Relaxed crystal structures

YFeB2 (Pnma), relaxed in r2SCAN:
{"group": "Pnma", "cell": {"a": 5.865, "b": 5.213, "c": 6.188}, "sites": [["Y", "4c", 0.0065, 0.25, 0.6551], ["Fe", "4c", 0.1791, 0.25, 0.1832], ["B", "8d", 0.3748, 0.0834, 0.4564]]}

Y2CrB6 (Pbam), relaxed in r2SCAN:
{"group": "Pbam", "cell": {"a": 9.196, "b": 11.564, "c": 3.603}, "sites": [["Y", "4g", 0.8237, 0.0854, 0], ["Y", "4g", 0.4421, 0.1296, 0], ["Cr", "4g", 0.1391, 0.1795, 0], ["B", "4h", 0.053, 0.0672, 0.5], ["B", "4h", 0.2469, 0.0817, 0.5], ["B", "4h", 0.2908, 0.2352, 0.5], ["B", "4h", 0.1317, 0.3139, 0.5], ["B", "4h", 0.4834, 0.2886, 0.5], ["B", "4h", 0.1048, 0.4705, 0.5]]}
